Relaxed structures from a DFT study of SiO adsorbed on Si-terminated tetragonal MoSi2(112)

They can include metastable forms and reference structures, such as a clean host or a free molecule. Learned potentials proposed many of the starting structures, and made any amorphous part.

A slab (Mo24OSi61), relaxed in rev-vdW-DF2 with the first 48 atoms held:
86
Lattice="12.8556 0 0 -3.222 9.6417 0 0 0 22.5" pbc="T T F"
Si 3.178 3.18 6
Si 9.606 3.18 6
Si -0.039 6.394 6
Si 6.389 6.394 6
Si 3.172 9.608 6
Si 9.6 9.608 6
Si 5.609 2.397 6.673
Si 12.036 2.397 6.673
Si 2.392 5.611 6.673
Si 8.82 5.611 6.673
Si -0.825 8.825 6.673
Si 5.603 8.825 6.673
Mo 1.581 1.583 7.321
Mo 8.009 1.583 7.321
Mo 4.793 4.797 7.321
Mo 11.22 4.797 7.321
Mo 1.576 8.011 7.321
Mo 8.004 8.011 7.321
Si 3.982 0.769 7.968
Si 10.41 0.769 7.968
Si 0.765 3.983 7.968
Si 7.193 3.983 7.968
Si 3.977 7.197 7.968
Si 10.404 7.197 7.968
Si 3.196 3.199 8.641
Si 9.624 3.199 8.641
Si -0.02 6.413 8.641
Si 6.407 6.413 8.641
Si 3.191 9.627 8.641
Si 9.619 9.627 8.641
Mo 5.597 2.385 9.289
Mo 12.024 2.385 9.289
Mo 2.38 5.599 9.289
Mo 8.808 5.599 9.289
Mo -0.836 8.813 9.289
Mo 5.591 8.813 9.289
Si 1.57 1.571 9.937
Si 7.997 1.571 9.937
Si 4.781 4.785 9.937
Si 11.209 4.785 9.937
Si 1.564 7.999 9.937
Si 7.992 7.999 9.937
Si 4 0.787 10.609
Si 10.428 0.787 10.609
Si 0.784 4.001 10.609
Si 7.212 4.001 10.609
Si 3.995 7.215 10.609
Si 10.423 7.215 10.609
Mo 3.192 3.197 11.29
Mo 9.617 3.182 11.297
Mo -0.032 6.404 11.266
Mo 6.394 6.41 11.255
Mo 3.189 9.617 11.263
Mo 9.613 9.618 11.262
Si 8.807 5.626 11.846
Si -0.823 8.825 11.847
Si 5.63 2.374 11.864
Si 12.031 2.401 11.857
Si 2.398 5.611 11.856
Si 5.6 8.824 11.856
Si 8.01 1.572 12.63
Si 1.573 1.57 12.715
Si 4.789 4.821 12.71
Si 11.222 4.794 12.698
Si 1.564 8.009 12.709
Si 8.002 7.997 12.737
Mo 7.227 4.016 13.132
Mo 4.024 0.794 13.164
Mo 10.458 0.795 13.154
Mo 0.79 4.03 13.185
Mo -2.41 7.242 13.175
Mo 4.02 7.248 13.181
Si 3.087 3.205 13.877
Si -0.063 6.421 13.86
Si 6.44 6.357 13.861
Si 3.169 9.634 13.864
Si 9.618 9.609 13.861
Si 9.566 3.098 13.989
Si -0.717 2.375 14.335
Si 9.015 5.513 14.305
Si 2.313 5.84 14.342
Si 5.796 8.739 14.348
Si -0.772 8.914 14.334
Si 5.349 2.769 14.382
Si 7.638 1.832 15.303
O 6.132 2.526 15.839

A slab (Mo24OSi61), relaxed in rev-vdW-DF2 with the first 48 atoms held:
86
Lattice="12.8556 0 0 -3.222 9.6417 0 0 0 22.5" pbc="T T F"
Si 3.178 3.18 6
Si 9.606 3.18 6
Si -0.039 6.394 6
Si 6.389 6.394 6
Si 3.172 9.608 6
Si 9.6 9.608 6
Si 5.609 2.397 6.673
Si 12.036 2.397 6.673
Si 2.392 5.611 6.673
Si 8.82 5.611 6.673
Si -0.825 8.825 6.673
Si 5.603 8.825 6.673
Mo 1.581 1.583 7.321
Mo 8.009 1.583 7.321
Mo 4.793 4.797 7.321
Mo 11.22 4.797 7.321
Mo 1.576 8.011 7.321
Mo 8.004 8.011 7.321
Si 3.982 0.769 7.968
Si 10.41 0.769 7.968
Si 0.765 3.983 7.968
Si 7.193 3.983 7.968
Si 3.977 7.197 7.968
Si 10.404 7.197 7.968
Si 3.196 3.199 8.641
Si 9.624 3.199 8.641
Si -0.02 6.413 8.641
Si 6.407 6.413 8.641
Si 3.191 9.627 8.641
Si 9.619 9.627 8.641
Mo 5.597 2.385 9.289
Mo 12.024 2.385 9.289
Mo 2.38 5.599 9.289
Mo 8.808 5.599 9.289
Mo -0.836 8.813 9.289
Mo 5.591 8.813 9.289
Si 1.57 1.571 9.937
Si 7.997 1.571 9.937
Si 4.781 4.785 9.937
Si 11.209 4.785 9.937
Si 1.564 7.999 9.937
Si 7.992 7.999 9.937
Si 4 0.787 10.609
Si 10.428 0.787 10.609
Si 0.784 4.001 10.609
Si 7.212 4.001 10.609
Si 3.995 7.215 10.609
Si 10.423 7.215 10.609
Mo 3.185 3.193 11.27
Mo 9.62 3.191 11.269
Mo -0.026 6.402 11.259
Mo 6.403 6.396 11.274
Mo 3.178 9.621 11.253
Mo 9.611 9.62 11.264
Si 5.614 2.393 11.835
Si 12.033 2.398 11.849
Si -0.82 8.831 11.841
Si 2.396 5.61 11.855
Si 8.799 5.633 11.888
Si 5.628 8.817 11.851
Si 1.583 1.578 12.717
Si 7.99 1.586 12.716
Si 4.787 4.814 12.726
Si 11.243 4.793 12.678
Si 1.567 8.01 12.723
Si 8.008 7.988 12.801
Mo 4.019 0.809 13.184
Mo 10.452 0.808 13.17
Mo 0.799 4.027 13.176
Mo 7.231 4.011 13.165
Mo -2.396 7.229 13.165
Mo 3.998 7.243 13.151
Si 6.37 0 13.847
Si 9.631 3.134 13.843
Si 3.157 3.228 13.867
Si -0.041 6.402 13.86
Si 6.354 6.482 13.869
Si 9.62 9.585 13.86
Si -0.641 2.323 14.331
Si 5.55 2.588 14.294
Si 2.355 5.78 14.348
Si -0.772 8.854 14.311
Si 5.503 9.031 14.335
Si 9.233 5.412 14.456
Si 6.953 5.164 15.846
O 8.625 5.483 16.022

A slab (Mo24OSi61), relaxed in rev-vdW-DF2 with the first 48 atoms held:
86
Lattice="12.8556 0 0 -3.222 9.6417 0 0 0 22.5" pbc="T T F"
Si 3.178 3.18 6
Si 9.606 3.18 6
Si -0.039 6.394 6
Si 6.389 6.394 6
Si 3.172 9.608 6
Si 9.6 9.608 6
Si 5.609 2.397 6.673
Si 12.036 2.397 6.673
Si 2.392 5.611 6.673
Si 8.82 5.611 6.673
Si -0.825 8.825 6.673
Si 5.603 8.825 6.673
Mo 1.581 1.583 7.321
Mo 8.009 1.583 7.321
Mo 4.793 4.797 7.321
Mo 11.22 4.797 7.321
Mo 1.576 8.011 7.321
Mo 8.004 8.011 7.321
Si 3.982 0.769 7.968
Si 10.41 0.769 7.968
Si 0.765 3.983 7.968
Si 7.193 3.983 7.968
Si 3.977 7.197 7.968
Si 10.404 7.197 7.968
Si 3.196 3.199 8.641
Si 9.624 3.199 8.641
Si -0.02 6.413 8.641
Si 6.407 6.413 8.641
Si 3.191 9.627 8.641
Si 9.619 9.627 8.641
Mo 5.597 2.385 9.289
Mo 12.024 2.385 9.289
Mo 2.38 5.599 9.289
Mo 8.808 5.599 9.289
Mo -0.836 8.813 9.289
Mo 5.591 8.813 9.289
Si 1.57 1.571 9.937
Si 7.997 1.571 9.937
Si 4.781 4.785 9.937
Si 11.209 4.785 9.937
Si 1.564 7.999 9.937
Si 7.992 7.999 9.937
Si 4 0.787 10.609
Si 10.428 0.787 10.609
Si 0.784 4.001 10.609
Si 7.212 4.001 10.609
Si 3.995 7.215 10.609
Si 10.423 7.215 10.609
Mo 3.197 3.192 11.29
Mo 9.609 3.192 11.259
Mo -0.02 6.414 11.276
Mo 6.402 6.396 11.264
Mo 3.186 9.627 11.291
Mo 9.604 9.617 11.264
Si 5.611 8.799 11.844
Si 5.599 2.385 11.86
Si 12.036 2.399 11.856
Si 2.368 5.628 11.882
Si 8.824 5.61 11.853
Si -0.815 8.81 11.859
Si 8.022 1.613 12.639
Si 1.59 8.038 12.601
Si 1.536 1.578 12.697
Si 4.82 4.789 12.669
Si 11.192 4.787 12.71
Si 7.988 8.011 12.742
Mo 4.003 7.221 13.14
Mo 4.013 0.805 13.16
Mo 10.441 0.816 13.175
Mo 0.805 4.024 13.175
Mo 7.223 4.02 13.181
Mo -2.398 7.231 13.172
Si 12.75 0.013 13.866
Si 3.185 3.045 13.871
Si 9.573 3.225 13.861
Si -0.085 6.347 13.883
Si 6.345 6.44 13.872
Si 5.82 2.292 14.322
Si 11.942 2.638 14.342
Si 8.721 5.843 14.335
Si -1.012 9.114 14.325
Si 5.418 9.117 14.264
Si 3.021 9.501 14.272
Si 2.844 5.286 14.387
Si 1.881 7.276 15.083
O 2.399 8.739 15.704

A slab (Mo24OSi61), relaxed in rev-vdW-DF2 with the first 48 atoms held:
86
Lattice="12.8556 0 0 -3.222 9.6417 0 0 0 22.5" pbc="T T F"
Si 3.178 3.18 6
Si 9.606 3.18 6
Si -0.039 6.394 6
Si 6.389 6.394 6
Si 3.172 9.608 6
Si 9.6 9.608 6
Si 5.609 2.397 6.673
Si 12.036 2.397 6.673
Si 2.392 5.611 6.673
Si 8.82 5.611 6.673
Si -0.825 8.825 6.673
Si 5.603 8.825 6.673
Mo 1.581 1.583 7.321
Mo 8.009 1.583 7.321
Mo 4.793 4.797 7.321
Mo 11.22 4.797 7.321
Mo 1.576 8.011 7.321
Mo 8.004 8.011 7.321
Si 3.982 0.769 7.968
Si 10.41 0.769 7.968
Si 0.765 3.983 7.968
Si 7.193 3.983 7.968
Si 3.977 7.197 7.968
Si 10.404 7.197 7.968
Si 3.196 3.199 8.641
Si 9.624 3.199 8.641
Si -0.02 6.413 8.641
Si 6.407 6.413 8.641
Si 3.191 9.627 8.641
Si 9.619 9.627 8.641
Mo 5.597 2.385 9.289
Mo 12.024 2.385 9.289
Mo 2.38 5.599 9.289
Mo 8.808 5.599 9.289
Mo -0.836 8.813 9.289
Mo 5.591 8.813 9.289
Si 1.57 1.571 9.937
Si 7.997 1.571 9.937
Si 4.781 4.785 9.937
Si 11.209 4.785 9.937
Si 1.564 7.999 9.937
Si 7.992 7.999 9.937
Si 4 0.787 10.609
Si 10.428 0.787 10.609
Si 0.784 4.001 10.609
Si 7.212 4.001 10.609
Si 3.995 7.215 10.609
Si 10.423 7.215 10.609
Mo 3.182 3.191 11.264
Mo 9.62 3.2 11.285
Mo -0.017 6.396 11.259
Mo 6.401 6.41 11.263
Mo 3.178 9.618 11.262
Mo 9.606 9.618 11.298
Si 5.611 2.398 11.849
Si -0.812 8.818 11.849
Si 12.032 2.399 11.855
Si 2.396 5.611 11.851
Si 8.799 5.632 11.862
Si 5.606 8.817 11.855
Si 7.996 8.007 12.631
Si 1.592 1.575 12.7
Si 7.983 1.578 12.719
Si 4.779 4.792 12.721
Si 11.239 4.794 12.712
Si 1.58 8.005 12.736
Mo -2.408 7.231 13.133
Mo 4.02 0.811 13.176
Mo 10.441 0.807 13.159
Mo 0.801 4.016 13.183
Mo 7.224 4.024 13.162
Mo 4.034 7.23 13.175
Si 6.37 0.007 13.861
Si 9.622 3.096 13.871
Si 3.17 3.201 13.859
Si -0.031 6.413 13.859
Si 6.417 6.388 13.864
Si 9.563 9.53 13.98
Si -0.638 2.306 14.326
Si 5.577 2.574 14.333
Si 2.423 5.708 14.342
Si -0.783 8.876 14.32
Si 5.521 9.001 14.348
Si 9.19 5.358 14.383
Si 8.246 7.643 15.317
O 8.949 6.137 15.843

A slab (Mo24OSi61), relaxed in rev-vdW-DF2 with the first 48 atoms held:
86
Lattice="12.8556 0 0 -3.222 9.6417 0 0 0 22.5" pbc="T T F"
Si 3.178 3.18 6
Si 9.606 3.18 6
Si -0.039 6.394 6
Si 6.389 6.394 6
Si 3.172 9.608 6
Si 9.6 9.608 6
Si 5.609 2.397 6.673
Si 12.036 2.397 6.673
Si 2.392 5.611 6.673
Si 8.82 5.611 6.673
Si -0.825 8.825 6.673
Si 5.603 8.825 6.673
Mo 1.581 1.583 7.321
Mo 8.009 1.583 7.321
Mo 4.793 4.797 7.321
Mo 11.22 4.797 7.321
Mo 1.576 8.011 7.321
Mo 8.004 8.011 7.321
Si 3.982 0.769 7.968
Si 10.41 0.769 7.968
Si 0.765 3.983 7.968
Si 7.193 3.983 7.968
Si 3.977 7.197 7.968
Si 10.404 7.197 7.968
Si 3.196 3.199 8.641
Si 9.624 3.199 8.641
Si -0.02 6.413 8.641
Si 6.407 6.413 8.641
Si 3.191 9.627 8.641
Si 9.619 9.627 8.641
Mo 5.597 2.385 9.289
Mo 12.024 2.385 9.289
Mo 2.38 5.599 9.289
Mo 8.808 5.599 9.289
Mo -0.836 8.813 9.289
Mo 5.591 8.813 9.289
Si 1.57 1.571 9.937
Si 7.997 1.571 9.937
Si 4.781 4.785 9.937
Si 11.209 4.785 9.937
Si 1.564 7.999 9.937
Si 7.992 7.999 9.937
Si 4 0.787 10.609
Si 10.428 0.787 10.609
Si 0.784 4.001 10.609
Si 7.212 4.001 10.609
Si 3.995 7.215 10.609
Si 10.423 7.215 10.609
Mo 9.626 3.197 11.243
Mo 3.185 3.2 11.251
Mo -0.021 6.406 11.281
Mo 6.393 6.396 11.262
Mo 3.201 9.623 11.306
Mo 9.609 9.623 11.265
Si 5.541 2.452 11.841
Si 2.384 5.618 11.845
Si 12.037 2.398 11.853
Si 8.825 5.607 11.86
Si -0.83 8.816 11.903
Si 5.649 8.758 11.855
Si 8.096 1.657 12.509
Si 1.569 8.007 12.574
Si 1.579 1.582 12.708
Si 4.812 4.758 12.772
Si 11.22 4.804 12.769
Si 7.972 8.004 12.801
Mo 4.014 0.79 13.121
Mo 10.427 0.814 13.17
Mo 0.808 4.01 13.164
Mo 7.244 3.993 13.163
Mo 3.983 7.229 13.185
Mo 10.432 7.213 13.155
Si 3.235 3.063 13.888
Si 9.609 3.231 13.854
Si -0.043 6.382 13.927
Si 6.32 6.41 13.897
Si 9.577 9.607 13.854
Si 6.185 1.77 14.083
Si 5.034 9.397 14.132
Si -0.834 2.514 14.319
Si 2.678 5.386 14.275
Si 8.733 5.786 14.329
Si -0.911 9.002 14.431
Si 2.537 8.978 14.549
Si 0.376 7.714 16.039
O 1.915 8.454 16.011
